Relaxed surfaces of Sr10As2Se7 (Pnnm)

Miller indices refer to the conventional cell with roughly a = 14.8 Å, b = 37.2 Å, c = 4.4 Å. A slab's termination, or an adsorbate's site, needn't be the most stable one. Unless it was free, the lattice is the bulk crystal's, which may come from another functional.

A (010) slab (8 As, 28 Se and 40 Sr atoms), relaxed in r2SCAN:
76
Lattice="4.4287 0 0 0 14.764 0 0 0 52.5276" pbc="T T F"
Sr 0 9.901 7.702
As 2.214 11.656 8.358
Sr 0 13.489 9.438
Sr 2.214 6.173 9.669
As 0 7.979 10.11
Se 2.214 0.798 10.385
Sr 2.214 10.14 11.144
Sr 0 2.52 11.508
Se 2.214 4.629 12.216
Se 0 12.108 12.274
Sr 0 6.772 13.136
Sr 2.214 14.056 13.194
Se 2.214 8.729 14.087
Se 0 1.316 14.237
Sr 2.214 3.349 15.141
Sr 0 10.731 15.053
Se 0 5.368 15.983
Se 2.214 12.741 16.05
Sr 2.214 7.393 16.943
Sr 0 14.727 17.018
Se 2.214 1.995 17.948
Se 0 9.385 17.918
Sr 2.214 11.382 18.848
Sr 0 4.033 18.86
Se 2.214 6.028 19.75
Se 0 13.4 19.858
Sr 2.214 0.658 20.763
Sr 0 7.993 20.797
Se 0 2.655 21.699
Se 2.214 10.125 21.689
Sr 2.214 4.791 22.637
Sr 0 12.063 22.645
As 0 6.667 23.651
Se 2.214 14.05 23.676
Sr 0 1.438 24.446
Sr 2.214 8.679 24.361
Sr 0 5.056 26.196
As 2.214 2.928 26.258
As 0 10.31 26.269
Sr 2.214 12.438 26.332
Sr 2.214 8.82 28.082
Sr 0 1.297 28.167
Se 0 6.668 28.851
As 2.214 14.048 28.876
Sr 2.214 4.681 29.883
Sr 0 12.173 29.891
Se 0 2.743 30.839
Se 2.214 10.037 30.829
Sr 2.214 0.611 31.731
Sr 0 8.04 31.765
Se 2.214 6.018 32.67
Se 0 13.41 32.778
Sr 0 4 33.68
Sr 2.214 11.415 33.667
Se 2.214 2.003 34.61
Se 0 9.377 34.579
Sr 2.214 7.345 35.51
Sr 0 0.011 35.584
Se 0 5.359 36.477
Se 2.214 12.75 36.544
Sr 0 10.731 37.387
Sr 2.214 3.349 37.475
Se 2.214 8.698 38.291
Se 0 1.347 38.44
Sr 0 6.674 39.334
Sr 2.214 14.154 39.391
Se 2.214 4.726 40.254
Se 0 12.011 40.312
Sr 2.214 9.902 41.02
Sr 0 2.758 41.383
Se 0 8.18 42.142
As 2.214 0.597 42.418
Sr 0 13.555 42.858
Sr 2.214 6.107 43.09
As 0 4.275 44.17
Sr 2.214 2.519 44.826

A (010) slab (8 As, 28 Se and 40 Sr atoms), relaxed in r2SCAN with the first 56 atoms held:
76
Lattice="4.4287 0 0 0 14.764 0 0 0 50.7968" pbc="T T F"
Se 2.214 4.623 12.331
Se 0 12.099 12.329
Sr 0 6.764 13.211
Sr 2.214 14.089 13.278
Se 0 1.341 14.196
Se 2.214 8.734 14.249
Sr 2.214 3.365 15.176
Sr 0 10.722 15.166
Se 0 5.367 16.082
Se 2.214 12.761 16.101
Sr 0 0 17.049
Sr 2.214 7.382 17.049
Se 2.214 2.003 17.997
Se 0 9.397 18.016
Sr 0 4.042 18.932
Sr 2.214 11.399 18.922
Se 2.214 6.03 19.849
Se 0 13.423 19.902
Sr 2.214 0.675 20.819
Sr 0 8 20.887
Se 0 2.665 21.769
Se 2.214 10.141 21.767
Sr 2.214 4.796 22.729
Sr 0 12.086 22.697
As 0 6.679 23.742
Se 2.214 14.061 23.737
Sr 2.214 8.697 24.445
Sr 0 1.445 24.514
As 2.214 2.938 26.321
Sr 0 5.068 26.283
As 0 10.319 26.36
Sr 2.214 12.45 26.398
Sr 0 1.315 28.236
Sr 2.214 8.827 28.167
Se 0 6.679 28.944
As 2.214 14.061 28.939
Sr 2.214 4.704 29.984
Sr 0 12.178 29.952
Se 0 2.759 30.914
Se 2.214 10.047 30.912
Sr 2.214 0.618 31.794
Sr 0 8.057 31.862
Se 2.214 6.041 32.779
Se 0 13.412 32.832
Sr 2.214 11.424 33.749
Sr 0 4.017 33.759
Se 2.214 2.015 34.665
Se 0 9.385 34.684
Sr 0 0 35.632
Sr 2.214 7.382 35.632
Se 0 5.379 36.58
Se 2.214 12.749 36.599
Sr 2.214 3.34 37.515
Sr 0 10.747 37.505
Se 0 1.352 38.432
Se 2.214 8.723 38.485
Sr 2.214 2.182 7.792
Sr 0 9.706 7.771
As 2.214 11.593 8.29
As 0 3.995 8.356
Sr 2.214 5.9 9.529
Sr 0 13.336 9.582
As 0 8.019 10.263
Se 2.214 0.636 10.375
Sr 0 2.7 11.335
Sr 2.214 10.065 11.295
Sr 0 6.692 39.392
Sr 2.214 14.135 39.468
Se 2.214 4.731 40.421
Se 0 12.012 40.465
Sr 2.214 9.99 41.206
Sr 0 2.571 41.303
As 2.214 0.707 42.309
Se 0 8.089 42.292
Sr 0 13.743 43.025
Sr 2.214 6.158 43.065
